Relaxed structures from a DFT study of these cases:
- tetrakis(dimethylamido)hafnium adsorbed on a full inhibitor layer of butylphosphonic acid (bound by BuPO3H2 → PC4H10O3* + ½ H2; 5.4 per nm²) on bare W(110)
- the reaction [C4H10O3P]H* + Hf(NMe2)4 → [C4H10O3P]Hf(NMe2)3* + HNMe2 (Hf(NMe2)4 = tetrakis(dimethylamido)hafnium) at a full inhibitor layer of butylphosphonic acid (bound by BuPO3H2 → PC4H10O3* + ½ H2; 5.4 per nm²) on bare W(110)
- the reaction Hf(NMe2)4 → C8H23HfN4* + H* (by C-H scission; Hf(NMe2)4 = tetrakis(dimethylamido)hafnium) at a full inhibitor layer of butylphosphonic acid (bound by BuPO3H2 → PC4H10O3* + ½ H2; 5.4 per nm²) on bare W(110)
- the reaction Hf(NMe2)4 → Hf(NMe2)3* + NMe2* (Hf(NMe2)4 = tetrakis(dimethylamido)hafnium) at a full inhibitor layer of butylphosphonic acid (bound by BuPO3H2 → PC4H10O3* + ½ H2; 5.4 per nm²) on bare W(110)
- tetrakis(dimethylamido)hafnium adsorbed on a full inhibitor layer of butylphosphonic acid (bound by BuPO3H2 → PC4H10O3* + ½ H2; 5.4 per nm²), less one molecule per cell, on bare W(110)
- the reaction [C4H10O3P]H* + Hf(NMe2)4 → [C4H10O3P]Hf(NMe2)3* + HNMe2 (Hf(NMe2)4 = tetrakis(dimethylamido)hafnium) at a full inhibitor layer of butylphosphonic acid (bound by BuPO3H2 → PC4H10O3* + ½ H2; 5.4 per nm²), less one molecule per cell, on bare W(110)
- the reaction Hf(NMe2)4 → C8H23HfN4* + H* (by C-H scission; Hf(NMe2)4 = tetrakis(dimethylamido)hafnium) at a full inhibitor layer of butylphosphonic acid (bound by BuPO3H2 → PC4H10O3* + ½ H2; 5.4 per nm²), less one molecule per cell, on bare W(110)
- the reaction Hf(NMe2)4 → Hf(NMe2)3* + NMe2* (Hf(NMe2)4 = tetrakis(dimethylamido)hafnium) at a full inhibitor layer of butylphosphonic acid (bound by BuPO3H2 → PC4H10O3* + ½ H2; 5.4 per nm²), less one molecule per cell, on bare W(110)

They can include metastable forms and reference structures, such as a clean host or a free molecule. Learned potentials proposed many of the starting structures, and made any amorphous part.

A slab (C40H104HfN4O24P8W84), relaxed in r2SCAN+rVV10 with the first 42 atoms held:
265
Lattice="12.9382 0 0 -5.9863 11.47 0 0 0 35" pbc="T T F"
W 3.862 0.273 6
W 11.586 0.819 6
W 6.373 1.365 6
W 1.159 1.912 6
W 8.883 2.458 6
W 3.669 3.004 6
W -1.545 3.55 6
W 6.179 4.096 6
W 0.965 4.643 6
W 8.69 5.189 6
W 3.476 5.735 6
W -1.738 6.281 6
W 5.986 6.827 6
W 0.772 7.374 6
W 8.497 7.92 6
W 3.283 8.466 6
W -1.931 9.012 6
W 5.793 9.558 6
W 0.579 10.104 6
W -4.635 10.651 6
W 3.09 11.197 6
W 0 0 8.235
W 7.724 0.546 8.235
W 2.51 1.092 8.235
W 10.235 1.639 8.235
W 5.021 2.185 8.235
W -0.193 2.731 8.235
W 7.531 3.277 8.235
W 2.317 3.823 8.235
W 10.042 4.37 8.235
W 4.828 4.916 8.235
W -0.386 5.462 8.235
W 7.338 6.008 8.235
W 2.124 6.554 8.235
W -3.09 7.101 8.235
W 4.635 7.647 8.235
W -0.579 8.193 8.235
W 7.145 8.739 8.235
W 1.931 9.285 8.235
W -3.283 9.832 8.235
W 4.441 10.378 8.235
W -0.772 10.924 8.235
W -1.93 9.017 10.444
W 3.859 0.282 10.468
W 11.595 0.836 10.472
W 6.379 1.371 10.479
W 1.153 1.904 10.477
W 8.904 2.474 10.469
W 3.67 3.01 10.481
W -1.551 3.525 10.461
W 6.184 4.106 10.478
W 0.968 4.639 10.474
W 8.69 5.18 10.48
W 3.48 5.741 10.474
W -1.728 6.273 10.453
W 5.978 6.821 10.477
W 0.786 7.395 10.464
W 8.484 7.909 10.45
W 3.277 8.456 10.462
W 5.781 9.557 10.477
W 0.573 10.099 10.453
W -4.646 10.654 10.461
W 3.09 11.2 10.475
W -0.395 5.444 12.549
W 7.709 0.549 12.589
W 2.34 3.831 12.635
W -3.055 7.135 12.611
W -3.304 9.816 12.579
W 4.43 10.366 12.585
W -0.788 10.926 12.643
W 2.532 1.057 12.679
W 10.239 1.641 12.721
W 5.022 2.199 12.681
W -0.187 2.709 12.703
W 7.553 3.274 12.687
W 10.053 4.371 12.704
W 4.85 4.929 12.712
W 7.383 5.996 12.7
W 2.079 6.577 12.662
W 4.605 7.639 12.694
W -0.576 8.188 12.666
W 7.12 8.716 12.666
W 1.937 9.329 12.69
W -5.985 11.466 12.682
O 9.982 1.286 14.829
O 0.026 2.67 14.844
O 7.483 3.17 14.784
O 9.941 4.737 14.819
O 5.027 5.035 14.81
O 7.686 5.992 14.784
O -3.05 7.254 14.767
O -0.451 8.13 14.79
O 7.132 8.756 14.773
O 1.849 9.283 14.807
O -1 10.903 14.797
O 6.932 11.301 14.832
O 2.734 0.801 14.876
O 5.053 2.291 14.865
O 1.676 6.753 14.883
O 4.542 7.507 14.872
O -3.275 9.786 14.881
O 2.41 3.635 14.982
H 3.076 2.921 15.113
H -3.028 8.814 15.058
H 6.278 0.167 15.306
P 9.141 6.002 15.254
P 0.991 8.123 15.291
P -2.429 11.072 15.313
H 0.913 5.658 15.423
H 4.668 8.965 15.386
O 7 0.823 15.541
P 6.448 2.313 15.481
P 6.572 9.969 15.49
O 4.997 9.892 15.62
P 0.976 3.455 15.691
P 4.726 6.224 15.698
H 10.052 3.723 15.819
H 12.281 0.918 15.859
H 2.653 6.21 15.937
O 0.484 4.891 15.974
P 10.274 1.58 16.268
O 3.419 5.956 16.535
O 10.095 3.078 16.63
O 11.734 1.157 16.663
H 6.461 7.378 16.789
H 6.678 5.668 16.858
H 1.705 1.708 17.047
C 9.18 5.988 17.05
C 5.938 6.447 17.01
H 5.903 3.881 17.122
H -1.748 5.187 17.067
C 0.985 8.132 17.095
C -2.269 11.077 17.102
C 6.427 2.925 17.177
H -1.666 9.004 17.246
H 7.859 9.055 17.217
C 7.271 9.975 17.159
H -4.951 10.8 17.158
H 4.674 0.107 17.266
H 8.285 0.729 17.296
C 1.245 2.676 17.268
H 8.558 5.138 17.347
H 3.129 8.14 17.306
H 7.479 3.151 17.39
H 8.673 6.886 17.411
H 0.775 7.109 17.425
H 0.142 8.747 17.413
H 2.381 9.715 17.362
H 2.955 0.255 17.542
C 9.346 0.727 17.538
H 3.699 11.16 17.51
H 0.243 2.451 17.639
C -2.377 5.827 17.684
H -1.869 6.795 17.727
C 2.272 8.686 17.702
C -2.245 9.732 17.821
H -3.255 9.323 17.885
H 3.059 3.646 17.972
H 4.763 1.965 18.162
H 6.276 1.078 18.295
C 5.841 2.085 18.304
C 2.027 3.481 18.3
H 5.703 10.951 18.256
H 1.582 4.476 18.39
C 5.406 6.423 18.44
C 6.368 10.098 18.381
H 5.732 9.211 18.477
H 4.816 5.515 18.606
H 4.71 7.251 18.598
C 9.619 1.373 18.901
H 9.219 2.39 18.894
H -0.789 3.924 18.894
H 9.726 4.387 19.02
H 10.7 1.485 19.058
C -2.496 5.212 19.077
C 2.304 8.63 19.227
C -1.687 9.899 19.231
H -0.639 10.219 19.173
H 7.196 5.642 19.35
H 2.691 6.494 19.29
H 7.135 7.388 19.283
C 6.524 6.498 19.474
H -5.077 11.154 19.503
H 2.582 1.857 19.605
C -1.176 4.666 19.596
H 3.28 9.005 19.559
H 1.561 9.322 19.639
C 6.088 2.725 19.666
C 2 2.786 19.66
H 5.624 3.717 19.678
H -0.422 5.451 19.694
H 1.038 6.93 19.709
H -1.206 7.828 19.669
C 7.189 10.298 19.652
H -2.222 10.724 19.718
H 7.163 2.896 19.791
H -2.921 5.939 19.778
C 2.081 7.238 19.806
H 7.84 9.431 19.822
H 7.957 0.435 19.885
H 0.971 2.481 19.884
C 9.023 0.609 20.072
H -2.843 8.301 20.125
C -1.804 8.645 20.08
H 3.494 11.088 20.135
H 3.518 4.051 20.563
H -1.285 4.185 20.571
H 4.485 1.713 20.715
H 5.723 11.452 20.738
C 5.556 1.893 20.824
C 2.516 3.674 20.783
H 6.048 0.918 20.871
H 1.863 4.541 20.912
C 5.989 6.536 20.898
H 2.333 7.202 20.869
C 6.319 10.548 20.875
H 5.307 7.379 21.035
H 5.626 9.719 21.043
H 5.429 5.627 21.133
H -1.475 8.82 21.107
C 9.211 1.35 21.389
H 8.696 2.315 21.376
H 10.269 1.552 21.575
H 6.793 6.632 21.631
H 2.562 3.139 21.733
H 1.08 10.522 21.666
H -3.594 10.743 21.658
H 5.713 2.391 21.783
H -1.848 6.128 21.788
H 6.914 10.675 21.78
H 0.734 8.814 21.972
H 8.828 0.778 22.235
H -2.125 11.464 22.341
C 1.105 9.734 22.433
H 0.48 6.152 22.645
C -3.102 11.049 22.595
H -3.115 6.923 22.73
H 2.165 9.574 22.691
C -2.181 6.361 22.808
H 2.272 0.385 23.031
H 8.17 8.948 23.032
H -2.402 5.405 23.306
N -1.184 7.122 23.525
N -2.951 9.939 23.505
H 6.769 0.678 23.597
C 0.072 6.41 23.636
N 0.312 10.085 23.59
C -4.222 9.363 23.894
H 0.825 7.023 24.146
H -0.031 5.473 24.203
Hf -1.296 9.02 24.237
C 0.815 11.267 24.255
H -4.88 10.104 24.374
H -4.076 8.548 24.614
H 1.86 11.14 24.58
H 6.206 0.024 25.145
N -1.391 9.056 26.279
H -2.293 10.953 26.33
H -0.552 7.156 26.593
C -1.929 10.18 27.014
C -0.948 8 27.164
H -2.774 9.882 27.654
H -1.174 10.641 27.67
H -1.77 7.619 27.789
H -0.157 8.345 27.846

A slab (C32H80O24P8W84), relaxed in r2SCAN+rVV10 with the first 42 atoms held:
228
Lattice="12.9382 0 0 -5.9863 11.47 0 0 0 30" pbc="T T F"
W 3.862 0.273 6
W 11.586 0.819 6
W 6.373 1.365 6
W 1.159 1.912 6
W 8.883 2.458 6
W 3.669 3.004 6
W -1.545 3.55 6
W 6.179 4.096 6
W 0.965 4.643 6
W 8.69 5.189 6
W 3.476 5.735 6
W -1.738 6.281 6
W 5.986 6.827 6
W 0.772 7.374 6
W 8.497 7.92 6
W 3.283 8.466 6
W -1.931 9.012 6
W 5.793 9.558 6
W 0.579 10.104 6
W -4.635 10.651 6
W 3.09 11.197 6
W 0 0 8.235
W 7.724 0.546 8.235
W 2.51 1.092 8.235
W 10.235 1.639 8.235
W 5.021 2.185 8.235
W -0.193 2.731 8.235
W 7.531 3.277 8.235
W 2.317 3.823 8.235
W 10.042 4.37 8.235
W 4.828 4.916 8.235
W -0.386 5.462 8.235
W 7.338 6.008 8.235
W 2.124 6.554 8.235
W -3.09 7.101 8.235
W 4.635 7.647 8.235
W -0.579 8.193 8.235
W 7.145 8.739 8.235
W 1.931 9.285 8.235
W -3.283 9.832 8.235
W 4.441 10.378 8.235
W -0.772 10.924 8.235
W -1.723 6.276 10.448
W 8.491 7.914 10.445
W -1.923 9.023 10.441
W 3.859 0.277 10.469
W 11.589 0.829 10.475
W 6.376 1.367 10.482
W 1.149 1.906 10.47
W 8.897 2.466 10.47
W 3.664 3.011 10.478
W -1.554 3.525 10.458
W 6.179 4.102 10.472
W 0.966 4.641 10.476
W 8.687 5.176 10.469
W 3.48 5.741 10.474
W 5.978 6.819 10.475
W 0.79 7.397 10.466
W 3.281 8.46 10.473
W 5.783 9.556 10.48
W 0.578 10.102 10.463
W -4.643 10.655 10.458
W 3.09 11.198 10.486
W -0.395 5.448 12.548
W 7.692 0.55 12.623
W 2.326 3.829 12.64
W -3.052 7.126 12.559
W -3.303 9.813 12.62
W 4.453 10.353 12.629
W 0.014 0.005 12.669
W 2.527 1.067 12.672
W 10.232 1.643 12.711
W 5.022 2.205 12.674
W -0.201 2.714 12.695
W 7.555 3.286 12.672
W 10.05 4.375 12.68
W 4.84 4.924 12.718
W 7.378 5.992 12.675
W 2.084 6.578 12.665
W 4.614 7.62 12.693
W -0.568 8.193 12.67
W 7.135 8.713 12.651
W 1.943 9.332 12.704
W -0.804 10.924 12.662
O 2.727 0.886 14.84
O 10.016 1.397 14.809
O 5.093 2.288 14.821
O -0.081 2.665 14.849
O 7.522 3.202 14.78
O 9.96 4.766 14.84
O 4.982 5.013 14.814
O 7.677 6.02 14.805
O -3.019 7.238 14.811
O -0.439 8.12 14.799
O 7.121 8.752 14.769
O 1.859 9.277 14.842
O -3.299 9.811 14.767
O -1.051 10.955 14.814
O 6.969 11.32 14.832
O 1.696 6.752 14.869
O 4.589 7.495 14.899
O 2.339 3.534 15.02
H -3.265 8.192 15.023
H 2.807 2.653 15.059
H 6.306 0.15 15.214
H 4.585 9.03 15.236
O 7.079 0.792 15.294
P 9.103 5.953 15.296
P 1 8.111 15.305
O 4.912 9.984 15.264
P -2.532 11.06 15.25
P 6.495 2.281 15.4
H 0.92 5.671 15.359
P 6.509 9.983 15.403
P 0.878 3.461 15.679
P 4.721 6.201 15.716
H 12.278 0.901 15.895
H 10.132 3.736 15.89
O 0.43 4.92 15.892
H 2.652 6.24 15.943
P 10.285 1.601 16.261
O 3.407 5.999 16.561
O 11.699 1.078 16.692
O 10.187 3.097 16.688
H 6.679 5.535 16.78
H -1.688 9.002 16.828
H 6.475 7.247 16.906
C 5.949 6.298 17.032
C -2.526 10.96 17.046
C 6.457 2.771 17.137
H 5.939 3.733 17.119
H -1.74 5.188 17.143
C 9.187 5.979 17.085
C 0.974 8.031 17.114
H 8.201 0.883 17.173
H 1.435 1.731 17.161
H 3.079 8.512 17.197
C 6.94 9.929 17.165
C 1.083 2.757 17.305
H 7.664 9.115 17.256
H 3.457 11.144 17.256
H 4.294 0.1 17.389
C 9.246 0.735 17.419
H 7.5 2.981 17.399
H 8.631 5.1 17.425
H 8.639 6.854 17.442
H 0.878 6.97 17.372
H 0.056 8.51 17.448
H -5.459 10.856 17.366
H -3.437 11.414 17.441
H -1.834 6.889 17.489
H -3.298 8.995 17.491
C -2.341 9.523 17.533
H 0.075 2.679 17.721
C -2.338 5.935 17.662
H 3.014 3.583 17.841
C 2.187 8.654 17.812
H 2.031 9.735 17.877
H 4.731 1.851 18.022
H 5.264 8.835 17.963
H 6.172 0.841 18.084
H 5.116 10.573 18.08
C 5.813 1.874 18.184
C 1.994 3.548 18.238
C 5.82 9.75 18.182
H 1.659 4.59 18.277
H 4.84 5.212 18.539
C 5.449 6.12 18.463
H 4.776 6.935 18.732
C 9.559 1.177 18.852
C -1.772 9.436 18.945
H 10.641 1.234 19.005
H 9.189 2.197 18.998
H -0.817 9.975 18.977
H 2.554 6.992 19.113
H -0.581 4.402 19.201
C -2.366 5.603 19.151
C 2.449 8.08 19.203
H -1.539 8.39 19.168
H 9.926 4.729 19.301
H 7.198 5.16 19.278
H 7.27 6.902 19.297
H -0.281 6.108 19.498
C 6.596 6.056 19.466
H -5.283 11.437 19.456
H 2.458 1.967 19.62
C 6.084 2.367 19.602
C 1.987 2.957 19.643
H 3.42 8.448 19.554
C 6.337 9.709 19.62
H 7.882 0.123 19.671
H 5.696 3.386 19.698
C -0.979 5.291 19.693
H -2.827 6.425 19.713
H 7.116 8.943 19.703
H 7.165 2.445 19.753
H 3.407 10.724 19.786
H -2.955 11.021 19.844
C 8.948 0.249 19.891
H 0.951 2.787 19.958
H 0.418 8.023 19.979
H -3.635 9.409 20.042
C -2.701 9.975 20.02
C 6.879 11.044 20.116
H 12.072 0.321 20.167
H 3.713 4.058 20.345
C 1.398 8.41 20.253
H 5.526 9.384 20.282
H 1.295 9.491 20.384
H 5.855 0.46 20.615
H 4.387 1.431 20.573
C 5.473 1.482 20.677
C 2.686 3.855 20.652
H 2.173 4.818 20.729
H -0.989 5.107 20.77
C 6.122 6.069 20.912
H -2.245 9.91 21.011
H 5.496 5.203 21.135
H 5.527 6.962 21.119
H -5.622 10.95 21.111
H 1.662 7.98 21.221
C 9.126 0.748 21.317
H 8.661 1.728 21.451
H 10.184 0.85 21.569
H 2.717 3.408 21.647
H 6.963 6.057 21.609
H 5.692 1.86 21.677
H 8.676 0.064 22.04

A slab (C36H94HfN4O21P7W84), relaxed in r2SCAN+rVV10 with the first 42 atoms held:
247
Lattice="12.9382 0 0 -5.9863 11.47 0 0 0 35" pbc="T T F"
W 3.862 0.273 6
W 11.586 0.819 6
W 6.373 1.365 6
W 1.159 1.912 6
W 8.883 2.458 6
W 3.669 3.004 6
W -1.545 3.55 6
W 6.179 4.096 6
W 0.965 4.643 6
W 8.69 5.189 6
W 3.476 5.735 6
W -1.738 6.281 6
W 5.986 6.827 6
W 0.772 7.374 6
W 8.497 7.92 6
W 3.283 8.466 6
W -1.931 9.012 6
W 5.793 9.558 6
W 0.579 10.104 6
W -4.635 10.651 6
W 3.09 11.197 6
W 0 0 8.235
W 7.724 0.546 8.235
W 2.51 1.092 8.235
W 10.235 1.639 8.235
W 5.021 2.185 8.235
W -0.193 2.731 8.235
W 7.531 3.277 8.235
W 2.317 3.823 8.235
W 10.042 4.37 8.235
W 4.828 4.916 8.235
W -0.386 5.462 8.235
W 7.338 6.008 8.235
W 2.124 6.554 8.235
W -3.09 7.101 8.235
W 4.635 7.647 8.235
W -0.579 8.193 8.235
W 7.145 8.739 8.235
W 1.931 9.285 8.235
W -3.283 9.832 8.235
W 4.441 10.378 8.235
W -0.772 10.924 8.235
W -1.541 3.549 10.437
W 3.863 0.282 10.47
W 11.586 0.826 10.47
W 6.373 1.366 10.477
W 1.153 1.91 10.474
W 8.894 2.46 10.461
W 3.665 3.013 10.481
W 6.183 4.099 10.479
W 0.97 4.64 10.478
W 8.693 5.19 10.474
W 3.481 5.737 10.481
W -1.728 6.285 10.455
W 5.981 6.82 10.483
W 0.786 7.394 10.467
W 8.489 7.908 10.458
W 3.285 8.459 10.477
W -1.934 9.017 10.453
W 5.786 9.552 10.487
W 0.572 10.103 10.466
W -4.647 10.652 10.462
W 3.079 11.183 10.459
W 7.729 0.55 12.638
W 10.238 1.636 12.571
W 7.571 3.274 12.65
W 10.062 4.372 12.643
W -0.4 5.455 12.554
W -3.054 7.118 12.643
W -3.31 9.815 12.588
W 0.004 0.029 12.678
W 2.537 1.066 12.66
W 5.046 2.194 12.678
W -0.218 2.732 12.703
W 2.329 3.828 12.653
W 4.844 4.913 12.732
W 7.375 5.999 12.687
W 2.064 6.563 12.675
W 4.606 7.615 12.689
W -0.583 8.192 12.681
W 7.124 8.723 12.678
W 1.941 9.323 12.683
W 4.445 10.377 12.656
W -0.79 10.925 12.65
O 5.212 2.213 14.813
O -0.188 2.69 14.849
O 4.995 5.029 14.829
O 7.608 6.001 14.835
O -3.021 7.124 14.827
O -0.457 8.184 14.818
O 7.029 8.837 14.824
O 1.877 9.269 14.797
O 6.896 11.409 14.805
O 2.748 0.857 14.869
O 7.609 3.177 14.876
O 1.625 6.745 14.917
O 4.528 7.515 14.889
O -3.276 9.831 14.888
O -0.992 10.943 14.886
O 9.753 4.587 14.967
O 4.756 10.092 14.997
H 2.717 2.576 15.057
O 2.277 3.471 15.052
H 9.055 3.873 15.064
H -2.933 8.922 15.086
H 4.41 9.158 15.108
H 6.626 0.018 15.185
O 7.311 0.732 15.162
P 9.033 6.003 15.335
P 0.989 8.138 15.301
P 6.352 10.1 15.318
P -2.429 11.127 15.338
P 6.608 2.164 15.395
H 0.867 5.631 15.456
P 0.809 3.406 15.698
P 4.689 6.226 15.708
H 2.612 6.216 15.937
O 0.443 4.873 16.02
O 3.377 5.976 16.544
H 6.593 7.177 16.689
H -1.714 5.433 16.868
C 5.883 6.428 17.043
H 1.065 1.528 17.075
H 6.441 5.492 17.114
C 9.139 5.978 17.128
C 1.034 8.244 17.104
C 6.432 10.138 17.108
C -2.534 11.119 17.14
H 11.778 0.73 17.155
C 6.364 2.389 17.158
H 5.87 3.367 17.219
H 0.175 10.222 17.212
H 1.921 10.203 17.167
C 0.982 2.599 17.281
H 2.555 0.223 17.386
H 1.934 7.719 17.436
H -3.419 9.164 17.399
H 7.497 10.227 17.358
H 4.299 0.219 17.531
H 5.601 1.663 17.457
H 8.604 5.083 17.466
H 8.602 6.836 17.539
H 0.176 7.694 17.504
H 6.095 9.175 17.496
H 3.093 2.898 17.623
C -2.342 5.945 17.6
H -1.684 9.193 17.642
C 1.052 9.694 17.6
H -1.964 6.97 17.651
H 4.565 11.061 17.651
C 5.635 11.282 17.73
H 0.027 2.747 17.799
H 8.378 2.931 17.763
C -2.603 9.757 17.827
C 7.542 2.321 18.124
C 2.143 3.143 18.113
H 2.1 4.237 18.125
H 7.918 1.293 18.184
H 4.645 7.686 18.304
C 5.29 6.804 18.401
H -0.052 4.911 18.723
H 10.457 4.208 18.839
H 4.633 6.001 18.752
C -2.178 5.257 18.949
H 6.98 7.929 19.121
C 1.098 9.806 19.123
C 12.004 0.035 19.187
H 0.129 0.3 19.242
H 11.266 2.068 19.31
C -2.827 9.926 19.326
H 3.255 9.916 19.315
H 6.747 3.849 19.397
C 6.366 7.079 19.445
H 0.926 10.85 19.412
H 2.319 1.538 19.544
C 2.147 2.621 19.544
C 7.086 2.81 19.499
C -0.746 5.328 19.457
H 7.049 6.222 19.501
H 2.61 8.282 19.491
H -3.77 10.465 19.483
H -0.443 6.367 19.619
H 0.271 9.23 19.561
H -2.862 5.695 19.686
H -3.654 7.957 19.694
C 2.419 9.333 19.717
H -2.038 10.568 19.733
H 5.91 10.563 19.74
H 10.107 0.843 19.813
C 11.163 1.117 19.841
H 6.198 2.236 19.791
H 4.196 3.201 19.948
H 1.156 2.773 19.988
H -1.918 8.069 19.971
C -2.863 8.606 20.079
H 9.06 3.202 20.321
C 3.204 3.316 20.392
H -0.616 4.795 20.401
H 2.999 4.388 20.458
C 8.125 2.714 20.603
H 8.353 1.671 20.838
C 5.785 7.363 20.823
H 5.083 8.202 20.789
H 2.432 9.435 20.805
H 11.437 1.284 20.885
H 1.501 6.532 20.996
H -3.043 8.755 21.145
H 5.238 6.495 21.2
H 5.527 0.236 21.394
H 3.241 2.917 21.408
H 7.765 3.187 21.519
H 6.566 7.608 21.546
H -0.83 10.005 21.717
C 1.863 6.658 22.027
H 2.901 6.991 21.977
H -0.833 7.118 21.952
H 4.769 10.394 21.98
C -0.668 10.975 22.193
H 3.315 11.365 22.248
H 1.843 5.662 22.499
H -1.611 11.283 22.671
N 1.069 7.61 22.767
C 4.085 10.776 22.753
C -0.313 7.196 22.917
H 6.92 1.477 23.02
N 0.421 10.897 23.135
H -0.398 6.221 23.421
H 4.668 11.459 23.391
H -0.871 7.922 23.526
H 5.2 8.46 23.531
N 3.488 9.704 23.517
C 6.684 0.703 23.765
Hf 1.51 9.304 23.782
C 4.486 8.927 24.225
H 7.552 0.629 24.432
H 5.835 1.066 24.364
H 4.016 8.126 24.804
H 5.065 9.545 24.929
H 1.468 6.813 25.531
N 1.173 8.881 25.757
C 1.271 7.549 26.316
H 0.779 10.86 26.349
H 0.34 7.252 26.824
C 0.863 9.858 26.777
H 2.08 7.474 27.059
H -0.092 9.636 27.278
H 1.637 9.894 27.559
